Relaxed surfaces of Ba3In2Sn2Br2 (P63/mmc)

Miller indices refer to the conventional cell with roughly a = 5.0 Å, c = 29.7 Å. A slab's termination, or an adsorbate's site, needn't be the most stable one. Unless it was free, the lattice is the bulk crystal's, which may come from another functional.

A (11-22) slab (30 Ba, 20 Br, 20 In and 20 Sn atoms), relaxed in r2SCAN+rVV10 with the first 36 atoms held:
90
Lattice="8.6418 0 0 0 29.7633 0 0 0 28.9801" pbc="T T F"
Br 5.761 0.256 12.216
Br 7.201 15.137 12.216
Ba 2.881 1.598 12.445
Ba 1.44 16.479 12.445
Sn 0 3.798 12.819
Sn 4.321 18.68 12.819
In 5.761 4.635 12.961
In 7.201 19.517 12.961
Ba 2.881 6.395 13.26
Ba 1.44 21.277 13.26
In 5.761 8.155 13.56
In 7.201 23.037 13.56
Sn 0 8.993 13.702
Sn 4.321 23.874 13.702
Ba 2.881 11.193 14.076
Ba 1.44 26.075 14.076
Br 5.761 12.535 14.304
Br 7.201 27.417 14.304
Br 2.881 14.719 14.676
Br 1.44 29.601 14.676
Ba 7.201 1.18 14.904
Ba 5.761 16.061 14.904
Sn 4.321 3.38 15.278
Sn 0 18.262 15.278
In 1.44 4.217 15.42
In 2.881 19.099 15.42
Ba 7.201 5.977 15.72
Ba 5.761 20.859 15.72
In 1.44 7.737 16.019
In 2.881 22.619 16.019
Sn 4.321 8.574 16.161
Sn 0 23.456 16.161
Ba 7.201 10.775 16.535
Ba 5.761 25.656 16.535
Br 1.44 12.117 16.764
Br 2.881 26.998 16.764
Sn 0.079 4.742 7.942
Ba 2.742 7.241 8.229
In 6.008 5.549 8.345
In 5.948 8.958 8.555
Sn 0.171 9.744 8.837
Br 5.935 13.513 9.048
Br 6.832 28.186 9.032
Ba 2.983 12.222 9.224
Br 2.757 15.592 9.481
Ba 1.103 27.011 9.461
Br 1.471 0.479 9.584
Ba 7.261 1.891 9.878
Ba 5.695 16.782 10.014
Sn 4.353 4.235 10.351
In 1.457 4.611 10.424
Sn 8.552 19.144 10.439
In 2.749 19.674 10.37
Ba 5.887 21.719 10.614
Ba 7.449 6.89 10.987
In 2.874 23.953 11.028
In 1.541 9.024 11.191
Sn 4.426 9.389 11.17
Sn 8.629 24.225 11.279
Ba 7.191 11.752 11.491
Ba 5.815 26.472 11.621
Br 1.488 13.049 11.845
Br 2.929 27.842 11.85
Br 7.153 14.205 17.135
Br 5.713 29.176 17.13
Ba 2.827 0.783 17.359
Ba 1.451 15.502 17.489
Sn 0.013 3.029 17.701
Sn 4.215 17.866 17.81
In 7.101 18.23 17.789
In 5.768 3.301 17.952
Ba 1.193 20.364 17.993
Ba 2.755 5.535 18.366
Sn 0.089 8.11 18.541
In 5.893 7.58 18.61
In 7.185 22.643 18.556
Sn 4.289 23.019 18.629
Ba 2.947 10.472 18.966
Ba 1.381 25.363 19.102
Br 7.171 26.776 19.396
Ba 7.538 0.244 19.519
Br 5.884 11.662 19.499
Ba 5.659 15.032 19.756
Br 2.707 13.741 19.933
Br 1.809 28.832 19.948
Sn 8.47 17.51 20.143
In 2.694 18.297 20.425
In 2.634 21.705 20.635
Ba 5.9 20.013 20.751
Sn 8.562 22.512 21.038

A (11-21) slab (30 Ba, 20 Br, 20 In and 20 Sn atoms), relaxed in r2SCAN+rVV10 with the first 34 atoms held:
90
Lattice="8.6418 0 0 4.3209 29.448 0 0 0 28.0408" pbc="T T F"
Ba 5.761 16.656 11.744
Sn 8.642 18.88 11.933
In 11.522 19.726 12.005
Ba 5.761 21.505 12.156
In 11.522 23.284 12.307
Sn 8.642 24.13 12.379
Ba 5.761 26.354 12.568
Br 11.522 27.71 12.684
Br 1.44 0.47 12.871
Ba 7.201 1.826 12.987
Sn 4.321 4.05 13.176
In 1.44 4.896 13.248
Ba 7.201 6.675 13.399
In 1.44 8.454 13.55
Sn 4.321 9.3 13.622
Ba 7.201 11.524 13.811
Br 10.082 12.88 13.927
Br 7.201 15.088 14.114
Ba 10.082 16.445 14.23
Sn 4.321 18.668 14.419
In 7.201 19.515 14.491
Ba 10.082 21.294 14.642
In 7.201 23.072 14.793
Sn 4.321 23.919 14.865
Ba 10.082 26.142 15.054
Br 7.201 27.499 15.169
Br 5.761 0.259 15.357
Ba 2.881 1.615 15.472
Sn 8.642 3.839 15.661
In 5.761 4.685 15.733
Ba 2.881 6.464 15.885
In 5.761 8.243 16.036
Sn 8.642 9.089 16.108
Ba 2.881 11.313 16.297
Br 1.317 1.096 7.58
Ba 7.333 2.628 7.987
In 1.542 5.315 8.164
Sn 4.387 4.62 8.314
Ba 7.084 7.194 8.343
In 1.663 8.916 8.557
Br 10.202 13.433 8.58
Sn 4.474 9.741 8.712
Ba 7.244 12.201 8.912
Br 7.028 15.546 8.856
Ba 9.977 16.769 9.262
In 7.066 19.687 9.411
Sn 4.231 19.138 9.52
Ba 10.187 21.708 9.481
In 7.084 23.713 9.756
Br 6.058 0.494 9.979
Sn 4.26 24.241 9.955
Ba 10.1 26.539 10.139
Br 7.214 27.807 10.059
Ba 2.91 1.738 10.232
Sn 8.735 4.392 10.7
In 5.808 4.715 10.762
Ba 3.037 6.886 10.975
In 5.803 9.12 11.121
Sn 8.708 9.503 11.079
Ba 2.838 11.886 11.177
Br 5.772 13.213 11.469
Br 2.824 15.3 11.579
Br 5.817 12.669 16.462
Br 2.869 14.755 16.572
Ba 5.804 16.082 16.864
In 2.839 18.849 16.92
Sn 8.575 18.465 16.961
Ba 5.605 21.083 17.065
In 11.476 23.253 17.279
Sn 8.549 23.577 17.341
Ba 5.732 26.23 17.809
Ba 7.183 1.429 17.902
Br 1.427 0.162 17.982
Sn 4.382 3.728 18.086
Br 11.225 27.474 18.062
In 1.558 4.256 18.285
Sn 4.41 8.831 18.521
Ba 7.096 6.261 18.559
In 1.576 8.282 18.63
Ba 7.307 11.2 18.778
Ba 10.039 15.767 19.129
Br 10.256 12.423 19.185
Sn 4.168 18.227 19.329
Br 7.082 14.536 19.461
In 6.978 19.053 19.484
Ba 10.199 20.775 19.698
Sn 4.255 23.349 19.727
In 7.099 22.654 19.877
Ba 9.951 25.341 20.054
Br 7.325 26.872 20.461

A (11-23) slab (30 Ba, 20 Br, 20 In and 20 Sn atoms), relaxed in r2SCAN+rVV10 with the first 35 atoms held:
90
Lattice="8.6418 0 0 4.3209 30.2815 0 0 0 28.5434" pbc="T T F"
Ba 2.881 1.159 12.183
Ba 7.201 11.207 12.171
Ba 5.761 21.324 12.177
Br 10.082 12.526 12.508
In 11.522 23.054 12.618
Sn 8.642 3.322 12.735
Sn 8.642 23.877 12.828
In 5.761 4.145 12.944
Br 7.201 14.673 13.055
Ba 2.881 5.875 13.386
Ba 10.082 15.992 13.392
Ba 5.761 26.039 13.38
Br 11.522 27.358 13.716
In 5.761 7.605 13.827
Sn 4.321 18.155 13.943
Sn 8.642 8.428 14.037
In 7.201 18.977 14.153
Br 5.761 29.505 14.264
Ba 7.201 0.543 14.6
Ba 2.881 10.59 14.588
Ba 10.082 20.707 14.594
Br 5.761 11.909 14.925
In 7.201 22.437 15.036
Sn 4.321 2.706 15.152
Sn 4.321 23.26 15.245
In 1.44 3.528 15.362
Br 2.881 14.056 15.472
Ba 7.201 5.258 15.803
Ba 5.761 15.375 15.809
Ba 10.082 25.423 15.797
Br 7.201 26.742 16.133
In 1.44 6.988 16.244
Sn 8.642 17.538 16.36
Sn 4.321 7.811 16.454
In 2.881 18.361 16.57
Sn 8.722 4.68 7.941
In 6.003 5.431 8.409
Ba 2.741 7.109 8.414
Br 11.173 28.509 8.472
In 5.938 8.769 8.903
Ba 5.438 27.338 8.859
Sn 4.242 19.333 9.101
Br 1.484 0.273 9.241
Sn 8.798 9.517 9.238
In 6.977 19.805 9.486
Ba 7.282 1.674 9.584
Ba 10.209 21.922 9.604
Ba 2.954 11.966 9.828
Br 5.92 13.138 9.827
In 7.197 24.128 10.185
Sn 4.355 3.96 10.309
In 1.46 4.334 10.412
Br 2.664 15.225 10.374
Sn 4.302 24.419 10.448
Ba 5.603 16.358 10.885
Ba 10.153 26.632 10.952
Ba 7.444 6.525 11.166
Br 7.27 27.984 11.312
In 1.535 8.61 11.521
Sn 4.408 8.991 11.543
Sn 8.678 18.73 11.528
In 2.913 19.504 11.726
Br 10.148 30.146 11.753
Br 10.035 28.875 16.674
Ba 5.772 19.977 16.981
Ba 7.148 30.226 17.015
Ba 7.159 10.044 17.163
Br 10.133 11.345 17.409
Sn 8.651 2.15 17.537
In 11.586 21.872 17.456
Sn 8.702 22.649 17.656
In 5.766 2.401 17.807
Br 7.205 13.417 17.965
Ba 10.116 14.798 18.22
Ba 5.699 24.923 18.27
Ba 2.723 4.585 18.412
Sn 4.29 16.975 18.74
Br 11.488 26.264 18.738
In 5.836 6.626 18.834
Sn 8.673 7.136 18.781
In 7.191 17.307 19.049
Ba 11.86 29.488 19.121
Ba 2.838 9.324 19.368
Br 6.131 28.316 19.454
Ba 10.227 19.468 19.596
In 7.015 21.471 19.671
Br 5.616 10.79 20.031
Sn 4.286 22 20.062
Ba 5.327 14.072 20.367
Br 2.414 12.949 20.734

A (11-22) slab (30 Ba, 20 Br, 20 In and 20 Sn atoms), relaxed in r2SCAN+rVV10 with the first 34 atoms held:
90
Lattice="8.6418 0 0 0 29.7633 0 0 0 27.7254" pbc="T T F"
In 5.761 8.155 11.703
In 7.201 23.037 11.703
Sn 0 8.993 11.845
Sn 4.321 23.874 11.845
Ba 2.881 11.193 12.219
Ba 1.44 26.075 12.219
Br 5.761 12.535 12.447
Br 7.201 27.417 12.447
Br 2.881 14.719 12.819
Br 1.44 29.601 12.819
Ba 7.201 1.18 13.047
Ba 5.761 16.061 13.047
Sn 4.321 3.38 13.421
Sn 0 18.262 13.421
In 1.44 4.217 13.563
In 2.881 19.099 13.563
Ba 7.201 5.977 13.863
Ba 5.761 20.859 13.863
In 1.44 7.737 14.162
In 2.881 22.619 14.162
Sn 4.321 8.574 14.304
Sn 0 23.456 14.304
Ba 7.201 10.775 14.678
Ba 5.761 25.656 14.678
Br 1.44 12.117 14.907
Br 2.881 26.998 14.907
Br 7.201 14.301 15.278
Br 5.761 29.183 15.278
Ba 2.881 0.761 15.506
Ba 1.44 15.643 15.506
Sn 0 2.962 15.88
Sn 4.321 17.843 15.88
In 5.761 3.799 16.023
In 7.201 18.681 16.023
Br 1.205 0.839 7.626
Br 3.116 15.721 7.626
Ba 7.271 2.406 8.173
Ba 5.692 17.288 8.173
In 1.514 5.006 8.511
In 2.806 19.887 8.511
Sn 4.321 4.315 8.61
Sn 0 19.196 8.61
Ba 7.03 6.868 8.752
Ba 5.932 21.75 8.752
In 1.567 8.644 9.241
In 2.754 23.526 9.241
Sn 4.364 9.322 9.466
Sn 8.599 24.204 9.466
Ba 7.192 11.595 9.829
Br 1.439 12.84 9.826
Ba 5.771 26.476 9.829
Br 2.882 27.721 9.826
Br 5.996 0.142 9.998
Br 6.967 15.024 9.998
Ba 2.853 1.331 10.286
Ba 1.468 16.213 10.286
Sn 0.062 3.922 10.987
Sn 4.259 18.804 10.987
In 5.783 4.473 11.099
In 7.18 19.355 11.099
Ba 2.917 6.354 11.446
Ba 1.403 21.235 11.446
Ba 2.917 5.601 16.28
Ba 1.403 20.482 16.28
In 5.783 7.481 16.626
In 7.18 22.363 16.626
Sn 0.062 8.032 16.738
Sn 4.259 22.914 16.738
Ba 2.853 10.623 17.439
Ba 1.468 25.505 17.439
Br 5.996 11.812 17.727
Br 6.967 26.694 17.727
Ba 7.192 0.36 17.897
Br 2.882 13.996 17.9
Ba 5.771 15.241 17.897
Br 1.439 28.878 17.9
Sn 4.364 2.632 18.259
Sn 8.599 17.514 18.259
In 1.567 3.31 18.484
In 2.754 18.192 18.484
Ba 7.03 5.086 18.973
Ba 5.932 19.968 18.973
Sn 4.321 7.64 19.116
Sn 0 22.521 19.116
In 1.514 6.949 19.214
In 2.806 21.83 19.214
Ba 7.271 9.548 19.553
Ba 5.692 24.43 19.553
Br 1.205 11.115 20.099
Br 3.116 25.997 20.099

A (11-24) slab (30 Ba, 20 Br, 20 In and 20 Sn atoms), relaxed in r2SCAN+rVV10 with the first 34 atoms held:
90
Lattice="8.6418 0 0 0 30.9925 0 0 0 26.9438" pbc="T T F"
Br 2.881 14.939 11.467
Br 5.761 30.435 11.467
In 1.44 7.832 11.685
In 7.201 23.328 11.685
Ba 2.881 0.731 11.905
Ba 5.761 16.227 11.905
Sn 4.321 8.636 11.958
Sn 4.321 24.132 11.958
Sn 0 2.844 12.624
Sn 0 18.341 12.624
Ba 7.201 10.749 12.677
Ba 1.44 26.245 12.677
In 5.761 3.648 12.897
In 2.881 19.145 12.897
Br 1.44 12.038 13.115
Br 7.201 27.534 13.115
Ba 2.881 5.339 13.472
Ba 5.761 20.835 13.472
Br 7.201 14.135 13.829
Br 1.44 29.632 13.829
In 5.761 7.029 14.047
In 2.881 22.525 14.047
Sn 0 7.833 14.32
Ba 1.44 15.424 14.267
Sn 0 23.329 14.32
Ba 7.201 30.921 14.267
Sn 4.321 2.041 14.985
Ba 2.881 9.946 15.039
Sn 4.321 17.537 14.985
Ba 5.761 25.442 15.039
In 1.44 2.845 15.259
In 7.201 18.341 15.259
Br 5.761 11.235 15.477
Br 2.881 26.731 15.477
Sn 0.034 4.469 7.917
Sn 8.608 19.965 7.917
Br 1.815 13.645 8.04
Br 6.826 29.141 8.04
In 5.947 4.96 8.348
Ba 7.552 12.434 8.269
In 2.695 20.456 8.348
Ba 1.089 27.93 8.269
Ba 2.733 6.965 8.582
Ba 5.909 22.462 8.582
Br 1.48 0.119 8.902
Br 7.162 15.615 8.902
In 5.763 9.098 9.308
In 2.879 24.594 9.308
Ba 7.264 1.409 9.471
Ba 1.378 16.905 9.471
Sn 0.023 9.394 9.63
Sn 8.618 24.89 9.63
Sn 4.258 3.641 10.27
Ba 2.827 11.531 10.321
Sn 4.384 19.138 10.27
Ba 5.815 27.027 10.321
In 1.374 4.403 10.53
In 7.268 19.899 10.53
Br 5.719 12.845 10.749
Br 2.923 28.342 10.749
Ba 7.186 6.256 11.143
Ba 1.456 21.752 11.143
Ba 7.186 4.421 15.801
Ba 1.456 19.918 15.801
Br 2.923 13.328 16.195
Br 5.719 28.824 16.195
In 1.374 6.274 16.414
In 7.268 21.77 16.414
Ba 5.815 14.642 16.623
Ba 2.827 30.138 16.623
Sn 4.258 7.036 16.674
Sn 4.384 22.532 16.674
Sn 0.023 1.283 17.313
Sn 8.618 16.78 17.313
Ba 7.264 9.268 17.473
Ba 1.378 24.764 17.473
In 5.763 1.579 17.635
In 2.879 17.075 17.635
Br 1.48 10.558 18.042
Br 7.162 26.054 18.042
Ba 2.733 3.712 18.361
Ba 5.909 19.208 18.361
In 5.947 5.717 18.596
In 2.695 21.213 18.596
Ba 1.089 13.739 18.675
Ba 7.552 29.236 18.675
Br 6.826 12.528 18.904
Br 1.815 28.025 18.904
Sn 0.034 6.208 19.027
Sn 8.608 21.704 19.027

A (11-23) slab (30 Ba, 20 Br, 20 In and 20 Sn atoms), relaxed in r2SCAN+rVV10 with the first 40 atoms held:
90
Lattice="8.6418 0 0 4.3209 30.2815 0 0 0 29.7561" pbc="T T F"
In 5.761 7.605 12.298
Sn 4.321 18.155 12.414
Sn 8.642 8.428 12.508
In 7.201 18.977 12.624
Br 5.761 29.505 12.735
Ba 7.201 0.543 13.071
Ba 2.881 10.59 13.059
Ba 10.082 20.707 13.065
Br 5.761 11.909 13.396
In 7.201 22.437 13.506
Sn 4.321 2.706 13.623
Sn 4.321 23.26 13.716
In 1.44 3.528 13.832
Br 2.881 14.056 13.943
Ba 7.201 5.258 14.274
Ba 5.761 15.375 14.28
Ba 10.082 25.423 14.268
Br 7.201 26.742 14.604
In 1.44 6.988 14.715
Sn 8.642 17.538 14.831
Sn 4.321 7.811 14.925
In 2.881 18.361 15.041
Br 10.082 28.889 15.152
Ba 7.201 9.974 15.476
Ba 5.761 20.091 15.482
Ba 7.201 30.208 15.488
Br 10.082 11.293 15.813
In 11.522 21.821 15.924
Sn 8.642 2.089 16.04
Sn 8.642 22.644 16.133
In 5.761 2.912 16.25
Br 7.201 13.44 16.36
Ba 2.881 4.642 16.691
Ba 10.082 14.759 16.697
Ba 5.761 24.806 16.685
Br 11.522 26.125 17.022
In 5.761 6.372 17.132
Sn 4.321 16.922 17.249
Sn 8.642 7.195 17.342
In 7.201 17.744 17.458
Br 5.249 30.218 8.438
Ba 7.205 1.957 8.479
Br 3.106 15.584 8.814
Sn 4.33 4.149 8.862
In 1.504 4.773 8.867
Ba 7.042 6.595 9.224
Ba 5.757 16.971 9.506
In 1.549 8.343 9.841
Sn 8.658 18.875 10.115
In 2.826 19.466 10.089
Sn 4.368 8.955 10.157
Br 9.955 30.178 10.228
Ba 5.909 21.437 10.447
Ba 2.798 1.305 10.58
Ba 7.219 11.182 10.718
Br 10.116 12.43 10.785
In 11.389 23.252 11.09
Br 7.003 14.581 11.161
Sn 8.644 3.544 11.251
In 5.739 4.095 11.406
Sn 8.563 23.806 11.36
Ba 10.133 15.75 11.544
Ba 2.88 5.893 11.898
Ba 5.719 26.116 11.921
Br 11.469 27.258 12.049
Br 5.815 28.373 17.707
Ba 11.565 29.514 17.835
Ba 10.082 19.456 17.858
Ba 2.829 9.599 18.212
Sn 4.399 1.543 18.396
In 7.224 21.254 18.35
Sn 4.319 21.805 18.505
Br 5.96 10.768 18.595
In 1.574 2.097 18.666
Br 2.846 12.919 18.971
Ba 5.743 14.167 19.038
Ba 10.164 24.045 19.176
Ba 7.054 3.912 19.309
Br 7.329 25.452 19.528
Sn 4.304 6.474 19.641
Sn 8.594 16.394 19.599
In 1.495 5.883 19.667
In 2.772 17.007 19.915
Ba 7.205 8.378 20.25
Ba 5.921 18.754 20.532
Br 9.856 9.766 20.942
In 11.459 20.576 20.889
Sn 8.633 21.2 20.894
Ba 5.758 23.392 21.277
Br 12.034 25.413 21.318
